Relaxed point defects in W2SeS3 (Pnma)

Each is one defect in a periodic cell, named by the atoms that it adds and removes. Nearby atoms may have rearranged, and its site needn't be the most stable one. Unless it was free, the lattice is the bulk crystal's, which may come from another functional.

One interstitial H atom (HS72Se24W48, charge +1), relaxed in r2SCAN+rVV10:
145
Lattice="-11.0766 -9.6064 0 11.0766 -9.6064 0 0 -9.6064 12.7207" pbc="T T T"
Se -3.216 -15.208 1.428
Se -3.206 -12.011 1.43
Se 7.87 -12.003 1.43
Se -3.207 -8.808 1.432
Se 7.86 -8.807 1.428
Se -3.206 -5.6 1.431
S -0.405 -20.017 1.621
S -0.433 -16.81 1.612
S -6.01 -13.611 1.615
S -0.405 -13.603 1.621
S 5.076 -13.6 1.615
S -6.001 -10.414 1.615
S -0.402 -10.407 1.629
S 5.066 -10.403 1.615
S -5.997 -7.204 1.608
S -0.404 -7.204 1.629
S 5.065 -7.204 1.615
S -0.402 -4 1.629
S 2.344 -15.18 1.666
S -8.748 -12.014 1.682
S 2.329 -11.999 1.682
S -8.733 -8.834 1.666
S 2.325 -8.803 1.683
S 2.325 -5.605 1.683
W -2.287 -16.811 3.145
W -2.267 -13.615 3.145
W 8.808 -13.604 3.145
W -2.269 -10.411 3.145
W 8.809 -10.4 3.145
W -2.271 -7.204 3.145
W 0.459 -18.43 3.202
W 3.295 -16.81 3.208
W -5.073 -15.21 3.152
W 0.459 -15.191 3.202
W 6.005 -15.207 3.152
W -7.808 -13.612 3.211
W 3.279 -13.592 3.211
W -10.606 -12.004 3.204
W -5.067 -12.014 3.152
W 0.47 -12.01 3.204
W 6.01 -12 3.152
W -7.797 -10.421 3.211
W 3.269 -10.401 3.211
W -5.072 -8.808 3.152
W 0.468 -8.805 3.204
W 6.004 -8.805 3.152
W 3.268 -7.204 3.211
W 0.468 -5.603 3.205
H 1.418 -16.809 3.279
S -0.471 -20.014 4.746
S -3.219 -18.412 4.676
S -5.944 -16.811 4.729
S 5.143 -16.81 4.734
S -3.219 -15.209 4.676
S 7.866 -15.207 4.672
S -5.942 -13.612 4.73
S -0.471 -13.606 4.745
S 5.143 -13.601 4.73
S -3.209 -12.013 4.673
S 7.867 -12.002 4.673
S -5.934 -10.414 4.73
S -0.47 -10.407 4.74
S 5.134 -10.403 4.73
S -3.211 -8.808 4.672
S -0.472 -7.204 4.74
S -0.47 -4 4.74
S -0.503 -16.81 4.756
Se 2.349 -18.438 4.94
Se -8.748 -15.212 4.927
Se 2.349 -15.182 4.94
Se -8.745 -12.016 4.928
Se 2.331 -11.998 4.928
Se 2.328 -8.802 4.927
Se -2.335 -20.013 7.796
Se -2.337 -16.811 7.797
Se 8.742 -16.811 7.795
Se -2.335 -13.609 7.796
Se 8.742 -13.609 7.795
Se -2.335 -10.407 7.795
S 0.465 -24.816 7.978
S 0.465 -21.614 7.978
S 3.207 -20.013 8.045
S -5.14 -18.412 7.99
S 0.465 -18.412 7.978
S 5.937 -18.412 7.99
S -7.869 -16.811 8.045
S 3.207 -16.811 8.045
S -5.14 -15.21 7.99
S 0.465 -15.21 7.978
S 5.937 -15.21 7.99
S -7.869 -13.609 8.045
S 3.207 -13.608 8.045
S -5.139 -12.008 7.99
S 0.465 -12.008 7.978
S 5.937 -12.008 7.99
S 3.207 -10.407 8.045
S 0.465 -8.806 7.978
W -0.473 -23.215 9.514
W -3.274 -21.615 9.508
W -0.473 -20.013 9.514
W -3.274 -18.413 9.509
W 7.802 -18.412 9.508
W -0.473 -16.811 9.514
W 10.603 -16.811 9.514
W -3.275 -15.21 9.509
W 7.802 -15.21 9.508
W -0.473 -13.609 9.514
W -3.274 -12.008 9.508
W -0.473 -10.407 9.514
W 2.264 -21.614 9.571
W -6.011 -20.013 9.565
W 5.066 -20.013 9.565
W -8.812 -18.412 9.571
W 2.264 -18.412 9.571
W -6.011 -16.811 9.565
W 5.065 -16.811 9.565
W -8.812 -15.209 9.571
W 2.264 -15.21 9.572
W -6.011 -13.608 9.565
W 5.065 -13.609 9.566
W 2.264 -12.008 9.571
S -2.331 -23.216 11.035
S -2.331 -20.014 11.035
S -2.331 -16.811 11.035
S 8.745 -16.811 11.034
S -2.331 -13.609 11.035
S -2.331 -10.407 11.035
S 0.398 -24.816 11.089
S -5.073 -21.614 11.101
S 0.398 -21.614 11.089
S 6.003 -21.614 11.101
S -5.074 -18.412 11.101
S 0.399 -18.412 11.089
S 6.003 -18.412 11.101
S -5.074 -15.21 11.101
S 0.398 -15.21 11.089
S 6.003 -15.21 11.101
S 0.398 -12.008 11.089
S 0.399 -8.806 11.089
Se 3.204 -23.214 11.283
Se -7.873 -20.014 11.283
Se 3.203 -20.013 11.283
Se -7.873 -16.811 11.283
Se 3.203 -16.811 11.284
Se 3.203 -13.609 11.284

One interstitial H atom (HS72Se24W48, charge -1), loosely relaxed in r2SCAN+rVV10:
145
Lattice="-11.0766 -9.6064 0 11.0766 -9.6064 0 0 -9.6064 12.7207" pbc="T T T"
Se -3.206 -15.212 1.454
Se -3.211 -12.011 1.457
Se 7.871 -12.011 1.451
Se -3.209 -8.81 1.453
Se 7.872 -8.809 1.453
Se -3.21 -5.608 1.452
S -6.007 -13.608 1.642
S -0.402 -13.612 1.65
S 5.068 -13.615 1.637
S -6.006 -10.414 1.647
S -0.402 -10.41 1.647
S 5.07 -10.409 1.634
S -6.011 -7.214 1.636
S -0.401 -7.206 1.646
S 5.07 -7.207 1.635
S -0.4 -4.003 1.65
S -0.399 -20.014 1.654
S 2.325 -18.416 1.711
S -0.4 -16.816 1.653
S 2.328 -15.214 1.706
S -8.747 -12.011 1.713
S 2.329 -12.012 1.704
S 2.329 -8.807 1.701
S 2.33 -5.603 1.706
W 0.469 -18.415 3.235
W -2.268 -16.814 3.167
W 3.27 -16.816 3.233
W -5.069 -15.213 3.173
W 0.469 -15.213 3.226
W 6.006 -15.215 3.174
W -7.806 -13.612 3.237
W -2.267 -13.612 3.167
W 3.271 -13.611 3.232
W 8.809 -13.612 3.164
W -10.607 -12.011 3.229
W -5.068 -12.012 3.184
W 0.47 -12.01 3.224
W 6.008 -12.011 3.169
W -7.805 -10.408 3.237
W -2.267 -10.409 3.166
W 3.271 -10.409 3.229
W 8.808 -10.411 3.167
W -5.07 -8.809 3.175
W 0.47 -8.808 3.22
W 6.008 -8.809 3.171
W -2.267 -7.208 3.164
W 3.271 -7.207 3.23
W 0.47 -5.607 3.224
S -3.212 -18.416 4.693
S -5.94 -16.815 4.747
S -3.21 -15.213 4.694
S 7.867 -15.213 4.692
S 5.137 -13.611 4.748
S -3.205 -12.01 4.697
S 7.865 -12.012 4.692
S 5.136 -10.41 4.745
S -3.208 -8.807 4.693
S -0.472 -20.018 4.765
S -0.471 -16.811 4.765
S 5.136 -16.814 4.752
S -5.94 -13.616 4.755
S -0.468 -13.611 4.76
S -5.939 -10.408 4.757
S -0.467 -10.407 4.758
S -0.468 -7.209 4.757
S -0.47 -4.007 4.76
Se -8.746 -15.215 4.946
Se 2.331 -15.212 4.945
Se -8.746 -12.012 4.95
Se 2.333 -12.008 4.945
Se 2.331 -8.808 4.941
Se 2.333 -18.413 4.952
Se -2.331 -20.012 7.797
Se -2.331 -16.806 7.793
Se 8.749 -16.811 7.807
Se -2.336 -13.605 7.795
Se 8.742 -13.607 7.804
Se -2.33 -10.399 7.803
S 0.468 -24.816 7.981
S 0.469 -21.611 7.984
S -5.141 -18.408 7.996
S 0.472 -18.41 7.982
S 5.942 -18.409 8
S 3.216 -16.811 8.048
S -5.137 -15.207 7.997
S 0.47 -15.209 7.973
S 5.945 -15.208 7.998
S -7.864 -13.603 8.046
S 3.224 -13.62 8.02
S -5.136 -12.003 7.997
S 0.457 -12.003 7.952
S 5.942 -11.999 8.001
S 3.225 -10.38 8.044
S 0.475 -8.8 7.991
S 3.213 -20.009 8.053
S -7.863 -16.82 8.057
W -0.468 -23.213 9.518
W -3.268 -21.608 9.514
W -0.469 -20.008 9.517
W -3.269 -18.405 9.503
W 7.807 -18.41 9.518
W -0.468 -16.806 9.512
W 10.612 -16.806 9.523
W -3.267 -15.205 9.509
W 7.808 -15.209 9.517
W -0.466 -13.6 9.504
W -3.268 -12.005 9.511
W 2.274 -12.003 9.508
W -0.463 -10.412 9.511
W 2.27 -21.611 9.577
W -6.013 -19.994 9.593
W 5.07 -20.009 9.575
W -8.787 -18.415 9.609
W 2.27 -18.406 9.577
W -6.005 -16.809 9.579
W 5.07 -16.809 9.573
W -8.803 -15.206 9.564
W 2.275 -15.202 9.565
W -6.009 -13.605 9.571
W 5.063 -13.606 9.564
S -2.326 -23.212 11.04
S -2.327 -20.004 11.037
S -2.324 -16.807 11.034
S 8.752 -16.809 11.044
S -2.317 -13.603 11.034
S -2.318 -10.409 11.036
S 0.413 -24.812 11.091
S -5.067 -21.614 11.106
S 0.402 -21.611 11.092
S 6.009 -21.612 11.107
S -5.062 -18.401 11.112
S 0.402 -18.405 11.09
S 6.007 -18.409 11.112
S -5.062 -15.201 11.106
S 0.407 -15.199 11.078
S 6.002 -15.202 11.105
S 0.442 -12.002 11.066
S 0.399 -8.807 11.094
Se 3.205 -23.218 11.287
Se 3.205 -20.009 11.291
Se -7.853 -16.816 11.312
Se 3.204 -16.795 11.287
Se 3.192 -13.566 11.262
Se -7.804 -19.916 11.402
H -7.125 -18.695 12.365

One interstitial H atom (HS72Se24W48, atomic moments summing to 0.9 μB), relaxed in r2SCAN+rVV10:
145
Lattice="-11.0766 -9.6064 0 11.0766 -9.6064 0 0 -9.6064 12.7207" pbc="T T T"
Se -3.232 -15.204 1.43
Se -3.211 -12.009 1.433
Se 7.865 -12.005 1.433
Se -3.201 -8.807 1.434
Se 7.845 -8.81 1.43
Se -3.201 -5.6 1.433
S -0.414 -20.015 1.616
S -0.465 -16.809 1.609
S -6.018 -13.602 1.618
S -0.414 -13.605 1.616
S 5.069 -13.611 1.617
S -6.008 -10.403 1.617
S -0.401 -10.409 1.63
S 5.059 -10.411 1.618
S -5.965 -7.204 1.571
S -0.4 -7.204 1.627
S 5.056 -7.204 1.616
S -0.401 -3.998 1.629
S 2.325 -18.422 1.677
S 2.326 -15.198 1.677
S -8.753 -12.001 1.685
S 2.323 -12.012 1.685
S 2.322 -8.806 1.683
S 2.322 -5.601 1.683
W -2.311 -16.81 3.148
W -2.271 -13.612 3.147
W 8.812 -13.603 3.146
W -2.265 -10.411 3.146
W 8.807 -10.402 3.147
W -2.261 -7.204 3.145
W 0.408 -18.412 3.204
W 3.384 -16.809 3.202
W -5.087 -15.207 3.153
W 0.409 -15.208 3.204
W 6.012 -15.22 3.15
W -7.816 -13.605 3.212
W 3.275 -13.607 3.211
W -10.614 -11.997 3.205
W -5.073 -12.002 3.153
W 0.462 -12.016 3.205
W 6.004 -12.012 3.153
W -7.802 -10.407 3.211
W 3.261 -10.408 3.212
W -5.064 -8.794 3.15
W 0.467 -8.805 3.205
W 5.99 -8.807 3.153
W 3.261 -7.203 3.211
W 0.467 -5.602 3.205
H 1.451 -16.81 3.262
S -3.235 -18.418 4.678
S -5.954 -16.81 4.73
S -3.235 -15.203 4.677
S 7.872 -15.207 4.67
S -5.951 -13.602 4.728
S 5.137 -13.612 4.727
S -3.215 -12.009 4.673
S 7.862 -12.005 4.673
S -5.94 -10.402 4.728
S -0.469 -10.409 4.74
S 5.126 -10.412 4.728
S -3.205 -8.807 4.67
S -0.468 -7.204 4.742
S -0.468 -3.998 4.74
S -0.48 -20.014 4.753
S -0.534 -16.81 4.763
S 5.177 -16.81 4.766
S -0.48 -13.606 4.753
Se 2.334 -18.417 4.931
Se -8.751 -15.208 4.927
Se 2.334 -15.204 4.931
Se -8.75 -12 4.925
Se 2.327 -12.014 4.925
Se 2.325 -8.806 4.927
Se -2.339 -20.012 7.795
Se -2.341 -16.811 7.795
Se 8.738 -16.811 7.793
Se -2.339 -13.609 7.795
Se 8.739 -13.609 7.794
Se -2.338 -10.407 7.794
S 0.463 -24.816 7.978
S 0.462 -21.614 7.978
S 3.204 -20.013 8.044
S -5.143 -18.411 7.99
S 0.461 -18.411 7.978
S 5.933 -18.413 7.989
S -7.872 -16.811 8.045
S 3.203 -16.811 8.043
S -5.143 -15.211 7.99
S 0.462 -15.21 7.978
S 5.933 -15.209 7.99
S -7.873 -13.608 8.045
S 3.203 -13.609 8.044
S -5.143 -12.008 7.99
S 0.462 -12.008 7.978
S 5.933 -12.008 7.99
S 3.204 -10.407 8.045
S 0.462 -8.806 7.978
W -0.476 -23.215 9.514
W -3.277 -21.614 9.508
W -0.476 -20.013 9.514
W -3.279 -18.412 9.509
W 7.799 -18.412 9.507
W -0.477 -16.811 9.515
W 10.6 -16.811 9.514
W -3.279 -15.21 9.509
W 7.799 -15.21 9.507
W -0.476 -13.609 9.514
W -3.277 -12.008 9.508
W -0.476 -10.406 9.514
W 2.26 -21.614 9.572
W -6.014 -20.012 9.566
W 5.061 -20.013 9.566
W -8.815 -18.412 9.572
W 2.261 -18.412 9.572
W -6.015 -16.811 9.567
W 5.061 -16.811 9.564
W -8.815 -15.21 9.572
W 2.261 -15.21 9.572
W -6.014 -13.609 9.566
W 5.061 -13.609 9.566
W 2.26 -12.008 9.572
S -2.335 -23.216 11.035
S -2.335 -20.014 11.035
S -2.335 -16.811 11.036
S 8.741 -16.811 11.035
S -2.335 -13.609 11.035
S -2.335 -10.407 11.035
S 0.396 -24.817 11.09
S -5.077 -21.614 11.102
S 0.395 -21.614 11.09
S 6 -21.614 11.102
S -5.077 -18.412 11.104
S 0.396 -18.412 11.09
S 5.999 -18.412 11.101
S -5.077 -15.21 11.104
S 0.396 -15.21 11.09
S 5.999 -15.21 11.101
S 0.395 -12.008 11.09
S 0.396 -8.805 11.09
Se 3.2 -23.215 11.287
Se -7.876 -20.013 11.286
Se 3.2 -20.013 11.286
Se -7.877 -16.811 11.287
Se 3.2 -16.811 11.286
Se 3.2 -13.608 11.286
